Relaxed structures from a DFT study of HNMe2 adsorbed on bare rutile TiO2(110)

They can include metastable forms and reference structures, such as a clean host or a free molecule. Learned potentials proposed many of the starting structures, and made any amorphous part.

A slab (C2H19NO78Ti36), relaxed in r2SCAN+rVV10 with the first 54 atoms held:
136
Lattice="10.9719 0 0 3.3121 10.4601 0 0 0 31" pbc="T T F"
H 0.693 0.504 5
H 3.074 2.247 5
H 5.455 3.991 5
H 7.835 5.734 5
H 10.216 7.477 5
H 12.597 9.221 5
H 6.201 1.511 5.433
O 2.484 1.582 5.391
O 4.865 3.325 5.391
H 8.581 3.255 5.433
H 10.962 4.998 5.433
O 7.245 5.068 5.391
H 2.371 6.741 5.433
O 9.626 6.812 5.391
H 4.751 8.485 5.433
O 12.007 8.555 5.391
H 7.132 10.228 5.433
O 3.415 10.299 5.391
O 6.676 0.872 6.001
O 9.057 2.615 6.001
O 11.438 4.358 6.001
O 2.846 6.102 6.001
O 5.227 7.845 6.001
O 7.608 9.588 6.001
Ti 0 0 7.27
Ti 5.486 0 7.27
O 9.032 0.152 7.27
O 4.321 1.591 7.27
Ti 2.381 1.743 7.27
Ti 7.867 1.743 7.27
O 11.413 1.895 7.27
O 6.701 3.335 7.27
Ti 4.761 3.487 7.27
Ti 10.247 3.487 7.27
O 2.821 3.639 7.27
O 9.082 5.078 7.27
Ti 1.656 5.23 7.27
Ti 7.142 5.23 7.27
O 5.202 5.382 7.27
O 11.463 6.821 7.27
Ti 4.037 6.973 7.27
Ti 9.523 6.973 7.27
O 7.583 7.125 7.27
O 2.871 8.565 7.27
Ti 6.417 8.717 7.27
Ti 11.903 8.717 7.27
O 9.963 8.869 7.27
O 5.252 10.308 7.27
O 6.676 0.872 8.538
O 9.057 2.615 8.538
O 11.438 4.358 8.538
O 2.846 6.102 8.538
O 5.227 7.845 8.538
O 7.608 9.588 8.538
O 2.389 1.72 9.306
O 4.785 3.475 9.3
O 7.163 5.216 9.308
O 9.541 6.958 9.3
O 11.938 8.713 9.305
O 3.333 10.447 9.314
Ti 3.582 2.578 10.432
Ti 10.763 7.833 10.431
Ti 1.193 0.82 10.521
O 2.43 4.178 10.541
Ti 5.98 4.328 10.467
O 4.814 5.919 10.544
Ti 8.367 6.08 10.467
O 7.198 7.665 10.544
O 9.575 9.411 10.542
Ti 13.157 9.584 10.521
O 8.64 0.697 10.558
O 4.74 1.027 10.56
O 11.022 2.441 10.558
O 7.118 2.773 10.561
O 9.502 4.518 10.561
O 11.884 6.259 10.559
O 3.292 7.996 10.573
O 5.677 9.742 10.572
Ti 6.7 0.847 10.678
Ti 9.082 2.592 10.68
Ti 11.462 4.335 10.678
Ti 2.87 6.077 10.675
Ti 5.255 7.815 10.678
Ti 7.634 9.566 10.675
O 2.405 1.751 11.831
O 4.774 3.481 11.842
O 7.156 5.224 11.847
O 9.537 6.968 11.841
O 11.898 8.707 11.828
O 3.329 10.45 11.859
O 6.69 0.857 12.531
O 9.066 2.612 12.529
O 11.458 4.348 12.531
O 2.873 6.063 12.528
O 5.267 7.804 12.524
O 7.641 9.561 12.529
Ti 2.402 1.732 13.616
Ti 4.776 3.474 13.629
Ti 7.159 5.219 13.639
Ti 9.541 6.965 13.628
Ti 11.918 8.701 13.613
Ti 3.325 10.45 13.8
O 9.062 0.09 13.935
O 11.471 1.856 13.935
O 2.842 8.555 13.878
O 5.28 10.346 13.902
O 4.316 1.622 13.958
Ti 7.877 1.74 13.999
O 6.692 3.364 13.969
Ti 10.261 3.484 13.998
O 2.876 3.59 13.975
O 9.068 5.103 13.968
Ti 1.674 5.213 14.011
O 5.254 5.332 13.981
O 11.446 6.844 13.958
Ti 4.054 6.948 13.987
O 7.626 7.069 13.981
Ti 6.449 8.703 13.99
O 10.004 8.81 13.971
Ti 8.821 10.447 14.011
O 6.704 0.854 15.079
O 9.096 2.573 15.075
O 11.456 4.336 15.079
O 2.859 6.108 15.075
O 5.203 7.889 15.073
O 7.615 9.582 15.076
H 4.137 9.403 16.026
N 3.48 10.189 16.027
H 1.777 1.051 16.346
H 12.885 8.805 16.272
H 9.137 0.046 16.606
H 11.137 1.738 16.661
C 13.223 9.746 16.71
C 0.787 0.85 16.757
H 0.908 0.6 17.815
H 13.415 9.567 17.771

A slab (C2H19NO78Ti36), relaxed in r2SCAN+rVV10 with the first 54 atoms held:
136
Lattice="10.9719 0 0 3.3121 10.4601 0 0 0 31" pbc="T T F"
H 0.693 0.504 5
H 3.074 2.247 5
H 5.455 3.991 5
H 7.835 5.734 5
H 10.216 7.477 5
H 12.597 9.221 5
H 6.201 1.511 5.433
O 2.484 1.582 5.391
O 4.865 3.325 5.391
H 8.581 3.255 5.433
H 10.962 4.998 5.433
O 7.245 5.068 5.391
H 2.371 6.741 5.433
O 9.626 6.812 5.391
H 4.751 8.485 5.433
O 12.007 8.555 5.391
H 7.132 10.228 5.433
O 3.415 10.299 5.391
O 6.676 0.872 6.001
O 9.057 2.615 6.001
O 11.438 4.358 6.001
O 2.846 6.102 6.001
O 5.227 7.845 6.001
O 7.608 9.588 6.001
Ti 0 0 7.27
Ti 5.486 0 7.27
O 9.032 0.152 7.27
O 4.321 1.591 7.27
Ti 2.381 1.743 7.27
Ti 7.867 1.743 7.27
O 11.413 1.895 7.27
O 6.701 3.335 7.27
Ti 4.761 3.487 7.27
Ti 10.247 3.487 7.27
O 2.821 3.639 7.27
O 9.082 5.078 7.27
Ti 1.656 5.23 7.27
Ti 7.142 5.23 7.27
O 5.202 5.382 7.27
O 11.463 6.821 7.27
Ti 4.037 6.973 7.27
Ti 9.523 6.973 7.27
O 7.583 7.125 7.27
O 2.871 8.565 7.27
Ti 6.417 8.717 7.27
Ti 11.903 8.717 7.27
O 9.963 8.869 7.27
O 5.252 10.308 7.27
O 6.676 0.872 8.538
O 9.057 2.615 8.538
O 11.438 4.358 8.538
O 2.846 6.102 8.538
O 5.227 7.845 8.538
O 7.608 9.588 8.538
O 2.39 1.72 9.306
O 4.785 3.476 9.3
O 7.164 5.216 9.308
O 9.542 6.958 9.3
O 11.938 8.713 9.306
O 3.334 10.447 9.313
Ti 3.587 2.571 10.431
Ti 10.766 7.829 10.431
Ti 1.197 0.816 10.52
O 2.431 4.18 10.542
Ti 5.984 4.324 10.467
O 4.814 5.919 10.544
Ti 8.373 6.072 10.467
O 7.198 7.665 10.544
O 9.577 9.412 10.542
Ti 13.162 9.578 10.521
O 8.64 0.697 10.558
O 4.74 1.027 10.559
O 11.022 2.441 10.558
O 7.119 2.773 10.561
O 9.502 4.518 10.561
O 11.884 6.259 10.559
O 3.293 7.996 10.572
O 5.678 9.742 10.572
Ti 6.704 0.844 10.678
Ti 9.085 2.587 10.679
Ti 11.467 4.331 10.678
Ti 2.873 6.073 10.675
Ti 5.26 7.811 10.678
Ti 7.638 9.561 10.675
O 2.405 1.754 11.829
O 4.775 3.481 11.841
O 7.156 5.224 11.847
O 9.537 6.969 11.842
O 11.901 8.706 11.83
O 3.33 10.45 11.859
O 6.69 0.856 12.531
O 9.067 2.613 12.528
O 11.458 4.348 12.531
O 2.873 6.067 12.529
O 5.265 7.802 12.524
O 7.646 9.559 12.528
Ti 2.403 1.733 13.613
Ti 4.776 3.475 13.628
Ti 7.159 5.22 13.638
Ti 9.542 6.965 13.629
Ti 11.919 8.702 13.615
Ti 3.328 10.454 13.799
O 9.063 0.093 13.934
O 11.473 1.857 13.934
O 2.839 8.557 13.897
O 5.282 10.343 13.884
O 4.316 1.622 13.958
Ti 7.877 1.739 13.998
O 6.693 3.364 13.968
Ti 10.26 3.485 13.998
O 2.877 3.591 13.972
O 9.069 5.104 13.968
Ti 1.673 5.214 14.011
O 5.254 5.333 13.981
O 11.447 6.844 13.958
Ti 4.052 6.949 13.989
O 7.626 7.07 13.981
Ti 6.448 8.703 13.988
O 10.004 8.81 13.974
Ti 8.82 10.447 14.01
O 6.704 0.856 15.079
O 9.097 2.572 15.075
O 11.457 4.336 15.079
O 2.861 6.103 15.076
O 5.204 7.89 15.073
O 7.611 9.586 15.075
H 4.098 9.376 16.025
N 3.518 10.221 16.026
H 1.956 0.902 16.289
H 12.787 9.019 16.328
H 9.238 0.296 16.649
H 11.403 1.772 16.619
C 0.957 0.823 16.72
C 13.239 9.919 16.746
H 1.073 0.583 17.781
H 13.44 9.732 17.804

A slab (C2H19NO78Ti36), relaxed in r2SCAN+rVV10 with the first 54 atoms held:
136
Lattice="10.9719 0 0 3.3121 10.4601 0 0 0 31" pbc="T T F"
H 0.693 0.504 5
H 3.074 2.247 5
H 5.455 3.991 5
H 7.835 5.734 5
H 10.216 7.477 5
H 12.597 9.221 5
H 6.201 1.511 5.433
O 2.484 1.582 5.391
O 4.865 3.325 5.391
H 8.581 3.255 5.433
H 10.962 4.998 5.433
O 7.245 5.068 5.391
H 2.371 6.741 5.433
O 9.626 6.812 5.391
H 4.751 8.485 5.433
O 12.007 8.555 5.391
H 7.132 10.228 5.433
O 3.415 10.299 5.391
O 6.676 0.872 6.001
O 9.057 2.615 6.001
O 11.438 4.358 6.001
O 2.846 6.102 6.001
O 5.227 7.845 6.001
O 7.608 9.588 6.001
Ti 0 0 7.27
Ti 5.486 0 7.27
O 9.032 0.152 7.27
O 4.321 1.591 7.27
Ti 2.381 1.743 7.27
Ti 7.867 1.743 7.27
O 11.413 1.895 7.27
O 6.701 3.335 7.27
Ti 4.761 3.487 7.27
Ti 10.247 3.487 7.27
O 2.821 3.639 7.27
O 9.082 5.078 7.27
Ti 1.656 5.23 7.27
Ti 7.142 5.23 7.27
O 5.202 5.382 7.27
O 11.463 6.821 7.27
Ti 4.037 6.973 7.27
Ti 9.523 6.973 7.27
O 7.583 7.125 7.27
O 2.871 8.565 7.27
Ti 6.417 8.717 7.27
Ti 11.903 8.717 7.27
O 9.963 8.869 7.27
O 5.252 10.308 7.27
O 6.676 0.872 8.538
O 9.057 2.615 8.538
O 11.438 4.358 8.538
O 2.846 6.102 8.538
O 5.227 7.845 8.538
O 7.608 9.588 8.538
O 2.402 1.73 9.313
O 4.77 3.463 9.306
O 7.166 5.218 9.3
O 9.545 6.96 9.308
O 11.922 8.701 9.3
O 3.347 10.456 9.306
Ti 5.968 4.314 10.431
Ti 13.148 9.572 10.431
O 8.645 0.695 10.541
Ti 1.259 0.86 10.521
Ti 3.578 2.558 10.52
O 4.812 5.923 10.542
Ti 8.365 6.066 10.467
O 7.195 7.663 10.544
Ti 10.754 7.815 10.467
O 9.579 9.408 10.544
O 4.746 1.025 10.572
O 11.021 2.44 10.558
O 7.121 2.77 10.559
O 2.431 4.184 10.558
O 9.499 4.516 10.561
O 11.883 6.261 10.561
O 3.293 8.002 10.559
O 5.674 9.739 10.572
Ti 6.707 0.843 10.675
Ti 9.085 2.586 10.678
Ti 11.467 4.329 10.679
Ti 2.876 6.074 10.678
Ti 5.254 7.816 10.675
Ti 7.641 9.553 10.678
O 4.786 3.497 11.829
O 7.155 5.224 11.841
O 9.537 6.968 11.847
O 11.918 8.712 11.842
O 3.309 10.449 11.83
O 2.398 1.733 11.859
O 6.714 0.842 12.528
O 9.071 2.599 12.531
O 11.448 4.356 12.528
O 2.867 6.091 12.531
O 5.254 7.809 12.528
O 7.646 9.545 12.524
Ti 4.784 3.476 13.614
Ti 7.157 5.218 13.629
Ti 9.54 6.963 13.638
Ti 11.923 8.708 13.629
Ti 3.328 10.445 13.615
Ti 2.396 1.737 13.799
O 4.35 1.626 13.886
O 11.444 1.835 13.934
O 2.882 3.599 13.934
O 5.22 10.3 13.894
O 9.073 0.093 13.974
Ti 7.889 1.73 14.011
O 6.697 3.365 13.958
Ti 10.258 3.482 13.998
O 9.074 5.107 13.968
Ti 1.669 5.228 13.998
O 5.258 5.334 13.972
O 11.449 6.846 13.968
Ti 4.054 6.957 14.011
O 7.635 7.076 13.981
O 2.855 8.587 13.958
Ti 6.433 8.692 13.989
O 10.007 8.812 13.981
Ti 8.829 10.446 13.988
O 6.68 0.868 15.075
O 9.084 2.599 15.079
O 11.478 4.315 15.075
O 2.865 6.079 15.079
O 5.241 7.847 15.076
O 7.584 9.633 15.073
H 3.168 0.66 16.025
N 2.581 1.5 16.026
H 0.889 0.28 16.32
H 4.318 2.66 16.296
H 11.605 2.015 16.645
H 2.783 3.511 16.625
C 1.331 1.184 16.742
C 3.319 2.568 16.725
H 1.53 0.996 17.8
H 3.435 2.326 17.785
